Relaxed structures from a DFT study of AlHF2 adsorbed on Al-terminated Al3Ta(110)

They can include metastable forms and reference structures, such as a clean host or a free molecule. Learned potentials proposed many of the starting structures, and made any amorphous part.

A slab (Al67F2HTa18), relaxed in rev-vdW-DF2 with the first 48 atoms held:
88
Lattice="10.8783 0 0 -2.7196 12.8247 0 0 0 25" pbc="T T F"
Al 1.36 2.138 6
Al 4.079 2.138 6
Al 6.799 2.138 6
Al 9.518 2.138 6
Al -1.36 6.412 6
Al 1.36 6.412 6
Al 4.079 6.412 6
Al 6.799 6.412 6
Al -1.36 10.687 6
Al 1.36 10.687 6
Al 4.079 10.687 6
Al 6.799 10.687 6
Al 0 0 7.36
Ta 2.72 0 7.36
Al 5.439 0 7.36
Ta 8.159 0 7.36
Ta 0 4.275 7.36
Al 2.72 4.275 7.36
Ta 5.439 4.275 7.36
Al 8.159 4.275 7.36
Al 0 8.55 7.36
Ta 2.72 8.55 7.36
Al 5.439 8.55 7.36
Ta 8.159 8.55 7.36
Al 1.36 2.138 8.72
Al 4.079 2.138 8.72
Al 6.799 2.138 8.72
Al 9.518 2.138 8.72
Al -1.36 6.412 8.72
Al 1.36 6.412 8.72
Al 4.079 6.412 8.72
Al 6.799 6.412 8.72
Al -1.36 10.687 8.72
Al 1.36 10.687 8.72
Al 4.079 10.687 8.72
Al 6.799 10.687 8.72
Ta 0 0 10.079
Al 2.72 0 10.079
Ta 5.439 0 10.079
Al 8.159 0 10.079
Al 0 4.275 10.079
Ta 2.72 4.275 10.079
Al 5.439 4.275 10.079
Ta 8.159 4.275 10.079
Ta 0 8.55 10.079
Al 2.72 8.55 10.079
Ta 5.439 8.55 10.079
Al 8.159 8.55 10.079
Al 1.361 2.137 11.386
Al 4.078 2.137 11.438
Al 6.795 2.142 11.401
Al 9.516 2.14 11.411
Al -1.358 6.415 11.412
Al 1.361 6.417 11.42
Al 4.08 6.409 11.419
Al 6.8 6.409 11.414
Al -1.358 10.688 11.387
Al 1.358 10.689 11.438
Al 4.075 10.684 11.401
Al 6.795 10.684 11.409
Ta 2.697 0.001 12.797
Ta 8.151 -0.001 12.776
Ta 0.003 4.278 12.787
Ta 5.444 4.259 12.802
Ta 8.16 8.546 12.787
Ta 2.724 8.567 12.803
Al 5.431 0.001 12.961
Al 10.848 0 12.961
Al 2.727 4.258 13.044
Al 8.166 4.281 12.999
Al 5.445 8.539 13.002
Al 0.008 8.572 13.042
Al 1.32 2.137 13.986
Al 6.832 2.145 14.022
Al -1.401 10.687 13.987
Al 4.114 10.681 14.022
Al 6.793 10.688 14.049
Al 9.513 2.136 14.051
Al -1.355 6.416 14.05
Al 1.366 6.419 14.058
Al 4.078 6.413 14.06
Al 6.794 6.401 14.053
Al 4.122 2.138 14.165
Al 1.401 10.689 14.164
Al 2.866 0 15.582
F 3.995 1.434 15.922
F 1.275 11.392 15.923
H 1.804 0 16.769

A slab (Al67F2HTa18), relaxed in rev-vdW-DF2 with the first 48 atoms held:
88
Lattice="10.8783 0 0 -2.7196 12.8247 0 0 0 25" pbc="T T F"
Al 1.36 2.138 6
Al 4.079 2.138 6
Al 6.799 2.138 6
Al 9.518 2.138 6
Al -1.36 6.412 6
Al 1.36 6.412 6
Al 4.079 6.412 6
Al 6.799 6.412 6
Al -1.36 10.687 6
Al 1.36 10.687 6
Al 4.079 10.687 6
Al 6.799 10.687 6
Al 0 0 7.36
Ta 2.72 0 7.36
Al 5.439 0 7.36
Ta 8.159 0 7.36
Ta 0 4.275 7.36
Al 2.72 4.275 7.36
Ta 5.439 4.275 7.36
Al 8.159 4.275 7.36
Al 0 8.55 7.36
Ta 2.72 8.55 7.36
Al 5.439 8.55 7.36
Ta 8.159 8.55 7.36
Al 1.36 2.138 8.72
Al 4.079 2.138 8.72
Al 6.799 2.138 8.72
Al 9.518 2.138 8.72
Al -1.36 6.412 8.72
Al 1.36 6.412 8.72
Al 4.079 6.412 8.72
Al 6.799 6.412 8.72
Al -1.36 10.687 8.72
Al 1.36 10.687 8.72
Al 4.079 10.687 8.72
Al 6.799 10.687 8.72
Ta 0 0 10.079
Al 2.72 0 10.079
Ta 5.439 0 10.079
Al 8.159 0 10.079
Al 0 4.275 10.079
Ta 2.72 4.275 10.079
Al 5.439 4.275 10.079
Ta 8.159 4.275 10.079
Ta 0 8.55 10.079
Al 2.72 8.55 10.079
Ta 5.439 8.55 10.079
Al 8.159 8.55 10.079
Al 1.361 2.138 11.416
Al 4.078 2.139 11.417
Al 6.8 2.133 11.412
Al 9.518 2.133 11.412
Al -1.359 6.408 11.397
Al 1.362 6.416 11.422
Al 4.078 6.418 11.42
Al 6.797 6.407 11.399
Al -1.36 10.69 11.416
Al 1.357 10.686 11.402
Al 4.082 10.685 11.403
Al 6.799 10.69 11.415
Ta 2.718 0.004 12.795
Ta 8.16 0 12.791
Ta -0.005 4.282 12.79
Ta 5.448 4.277 12.778
Ta 2.716 8.543 12.816
Ta 8.159 8.553 12.776
Al -0.001 0 13.012
Al 5.438 0.006 13.024
Al 2.719 4.31 13.04
Al 8.158 4.257 12.987
Al -0.012 8.533 12.976
Al 5.447 8.528 12.986
Al 6.833 6.398 14.021
Al 9.479 6.396 14.018
Al 1.343 10.691 14.023
Al 4.096 10.696 14.027
Al 1.359 2.145 14.054
Al 4.081 2.147 14.054
Al 6.794 2.143 14.051
Al 9.519 2.142 14.051
Al 1.27 6.386 14.126
Al 4.173 6.365 14.13
Al -1.367 10.683 14.054
Al 6.801 10.683 14.054
Al 2.839 8.146 15.525
H 4.022 6.827 15.801
F 1.483 6.959 15.915
F 3.032 9.149 16.854

A slab (Al67F2HTa18), relaxed in rev-vdW-DF2 with the first 48 atoms held:
88
Lattice="10.8783 0 0 -2.7196 12.8247 0 0 0 25" pbc="T T F"
Al 1.36 2.138 6
Al 4.079 2.138 6
Al 6.799 2.138 6
Al 9.518 2.138 6
Al -1.36 6.412 6
Al 1.36 6.412 6
Al 4.079 6.412 6
Al 6.799 6.412 6
Al -1.36 10.687 6
Al 1.36 10.687 6
Al 4.079 10.687 6
Al 6.799 10.687 6
Al 0 0 7.36
Ta 2.72 0 7.36
Al 5.439 0 7.36
Ta 8.159 0 7.36
Ta 0 4.275 7.36
Al 2.72 4.275 7.36
Ta 5.439 4.275 7.36
Al 8.159 4.275 7.36
Al 0 8.55 7.36
Ta 2.72 8.55 7.36
Al 5.439 8.55 7.36
Ta 8.159 8.55 7.36
Al 1.36 2.138 8.72
Al 4.079 2.138 8.72
Al 6.799 2.138 8.72
Al 9.518 2.138 8.72
Al -1.36 6.412 8.72
Al 1.36 6.412 8.72
Al 4.079 6.412 8.72
Al 6.799 6.412 8.72
Al -1.36 10.687 8.72
Al 1.36 10.687 8.72
Al 4.079 10.687 8.72
Al 6.799 10.687 8.72
Ta 0 0 10.079
Al 2.72 0 10.079
Ta 5.439 0 10.079
Al 8.159 0 10.079
Al 0 4.275 10.079
Ta 2.72 4.275 10.079
Al 5.439 4.275 10.079
Ta 8.159 4.275 10.079
Ta 0 8.55 10.079
Al 2.72 8.55 10.079
Ta 5.439 8.55 10.079
Al 8.159 8.55 10.079
Al 1.362 2.134 11.4
Al 4.079 2.138 11.437
Al 6.798 2.137 11.387
Al 9.519 2.135 11.411
Al -1.356 6.416 11.409
Al 1.364 6.418 11.402
Al 4.081 6.41 11.439
Al 6.798 6.411 11.393
Al -1.362 10.69 11.414
Al 1.358 10.691 11.418
Al 4.076 10.682 11.418
Al 6.797 10.685 11.413
Ta 2.712 0.017 12.802
Ta 0.007 4.276 12.777
Ta 5.463 4.268 12.784
Ta 2.709 8.538 12.796
Ta 8.156 8.553 12.789
Ta 5.435 12.821 12.79
Al 5.431 0.017 13.043
Al 2.731 4.279 12.963
Al 8.184 4.278 12.966
Al 5.431 8.536 13.047
Al -0.008 8.56 13.005
Al 8.149 12.819 12.998
Al 1.325 2.131 14.021
Al 6.831 2.144 13.991
Al -1.359 6.411 14.05
Al 1.327 6.417 14.026
Al 6.827 6.413 14.001
Al 9.519 2.14 14.051
Al -1.356 10.698 14.054
Al 1.359 10.686 14.059
Al 4.07 10.683 14.058
Al 6.794 10.685 14.052
Al 4.034 2.133 14.16
Al 4.036 6.429 14.186
Al 5.13 4.376 15.497
H 4.058 5.768 15.83
F 4.114 2.903 15.913
F 6.244 4.493 16.748
